Relaxed structures: R-3m MgB9N(0001) on Fm-3m K2SiF6(111)

1 cell of MgB9N(0001) on 1 of K2SiF6(111), with [11-20] along [10-1]; the film is strained by +2.1% and +2.1% in the plane and −1.0% along its normal. The learned potential PET-MAD placed the film on the substrate, for up to three pairs of terminations. DFT then relaxed up to 6 Å on each side of the interface, with the rest of the substrate held and the rest of the film rigid, and the same atoms of each slab alone.

The interface (54 B, 24 F, 8 K, 6 Mg, 6 N and 4 Si atoms), relaxed in r2SCAN+rVV10:
102
Lattice="5.5895 0 0 -2.7947 4.8406 0 0 0 50.4" pbc="T T F"
K -0.003 3.221 6.702
F 1.202 0.691 6.805
F 4.378 0.693 6.807
F 2.79 3.443 6.806
Si 2.79 4.837 7.762
F -0.004 1.377 8.755
F -1.604 4.145 8.755
F 1.594 4.147 8.756
K 2.792 1.609 8.97
K 0 0 11.263
F 2.795 0.226 11.423
F 1.593 2.307 11.423
F 3.996 2.307 11.423
Si 2.795 1.613 12.404
F 1.593 0.92 13.385
F 3.996 0.92 13.385
F 2.795 3.001 13.385
K 0 3.227 13.545
K 2.795 1.613 15.827
F 0 1.84 15.987
F -1.201 3.921 15.987
F 1.201 3.921 15.987
Si 0 3.227 16.968
F -1.201 2.534 17.949
F 1.201 2.534 17.949
F 0 4.614 17.949
K 0 0 18.109
F 0.944 0.562 20.397
K 0.011 3.248 20.446
F 4.258 0.607 21.168
F 2.638 3.41 21.168
Si 0.142 0.099 21.817
F 0.377 1.626 22.464
F -1.214 4.378 22.463
K 2.897 1.689 23.19
F 2.14 4.481 23.319
Mg 2.705 4.811 25.309
B -1.208 2.559 25.451
B 0.358 2.478 25.607
B -0.493 3.956 25.61
B 2.47 0.414 26.628
B 1.568 1.979 26.626
B 3.338 1.958 26.645
N 2.454 4.676 27.394
B 0.959 0.587 27.698
B 3.936 0.583 27.69
B 2.447 3.163 27.688
B 0.968 2.314 28.323
B 3.929 2.297 28.324
B -0.338 4.57 28.326
N -0.346 3.059 28.652
B 1.55 0.933 29.354
B 3.344 0.927 29.358
B 2.455 2.482 29.352
B 0.518 0.348 30.578
B 4.357 0.328 30.587
B 2.46 3.663 30.571
Mg -0.349 3.056 30.752
Mg 2.442 1.447 31.842
B -0.356 0.84 32.018
B -2.261 4.175 32.014
B 1.577 4.151 32.015
B -0.353 2.019 33.243
B -1.243 3.579 33.239
B 0.554 3.568 33.242
N 2.446 1.444 33.937
B 1.135 2.191 34.272
B 3.751 2.207 34.267
B -0.341 4.772 34.267
B -0.356 1.341 34.914
B -1.831 3.923 34.91
B 1.142 3.907 34.912
N 2.447 4.671 35.244
B -1.251 2.545 35.939
B 0.546 2.536 35.944
B -0.341 4.095 35.937
B 2.46 0.436 37.158
B 1.562 1.942 37.173
B 3.313 1.962 37.165
Mg 2.446 4.67 37.339
Mg -0.353 3.061 38.428
B 1.577 0.924 38.601
B 3.328 0.948 38.6
B 2.439 2.454 38.604
B 0.549 0.341 39.818
B 4.349 0.35 39.823
B 2.445 3.638 39.819
N -0.342 3.054 40.527
B -0.345 1.541 40.872
B -1.653 3.808 40.871
B 0.967 3.814 40.873
B 1.135 0.678 41.471
B 3.768 0.681 41.495
B 2.453 2.961 41.476
N 2.451 1.439 41.74
B -0.344 0.846 42.572
B -2.255 4.158 42.573
B 1.571 4.159 42.572
B -0.344 2.122 43.681
B -1.137 3.524 43.657
B 0.472 3.524 43.691
Mg 2.134 1.564 43.762

The strained slab of R-3m MgB9N(0001) alone (54 B, 6 Mg and 6 N atoms), relaxed in r2SCAN+rVV10:
66
Lattice="5.5895 0 0 -2.7947 4.8406 0 0 0 32" pbc="T T F"
B -1.297 2.515 6.792
Mg 2.72 4.839 6.792
B 0.287 2.45 6.984
B -0.567 3.923 6.985
B 2.391 0.37 8.03
B 1.483 1.945 8.029
B 3.266 1.924 8.027
N 2.382 4.642 8.821
B 3.861 0.55 9.091
B 0.889 0.552 9.119
B 2.374 3.127 9.088
B 0.895 2.279 9.729
B 3.854 2.263 9.718
B -0.409 4.535 9.731
N -0.421 3.023 10.052
B 1.483 0.901 10.765
B 3.272 0.894 10.758
B 2.384 2.447 10.753
B 0.447 0.314 11.979
B 4.285 0.294 11.988
B 2.389 3.629 11.973
Mg -0.42 3.022 12.153
Mg 2.37 1.413 13.243
B -0.427 0.806 13.419
B -2.333 4.141 13.415
B 1.506 4.116 13.416
B -0.425 1.984 14.645
B -1.314 3.545 14.64
B 0.483 3.534 14.643
N 2.375 1.409 15.338
B 1.063 2.157 15.673
B 3.68 2.172 15.668
B -0.412 4.738 15.668
B -0.427 1.307 16.316
B -1.902 3.888 16.311
B 1.071 3.873 16.313
N 2.375 4.636 16.645
B -1.323 2.511 17.34
B 0.474 2.502 17.345
B -0.413 4.061 17.338
B 2.389 0.402 18.559
B 1.491 1.907 18.575
B 3.241 1.927 18.566
Mg 2.375 4.635 18.74
Mg -0.425 3.026 19.829
B 1.506 0.889 20.003
B 3.257 0.913 20.002
B 2.368 2.419 20.006
B 0.478 0.307 21.219
B 4.278 0.315 21.224
B 2.374 3.603 21.221
N -0.414 3.02 21.929
B -0.416 1.506 22.273
B -1.724 3.774 22.273
B 0.895 3.78 22.274
B 1.064 0.644 22.872
B 3.697 0.646 22.896
B 2.381 2.926 22.877
N 2.38 1.405 23.141
B -0.416 0.812 23.973
B -2.327 4.124 23.974
B 1.499 4.124 23.973
B -0.416 2.087 25.082
B -1.209 3.49 25.058
B 0.401 3.49 25.093
Mg 2.062 1.529 25.163
